Relaxed crystal structures

Ta3Al (Cmcm), relaxed in LDA:
{"group": "Cmcm", "cell": {"a": 6.107, "b": 9.421, "c": 4.623}, "sites": [["Ta", "4c", 0, 0.1338, 0.25], ["Ta", "8g", 0.2394, 0.3932, 0.25], ["Al", "4c", 0, 0.6567, 0.25]]}

Ta3In (Pm-3n), relaxed in r2SCAN:
{"group": "Pm-3n", "cell": {"a": 5.298}, "sites": [["In", "2a", 0, 0, 0], ["Ta", "6c", 0.25, 0, 0.5]]}
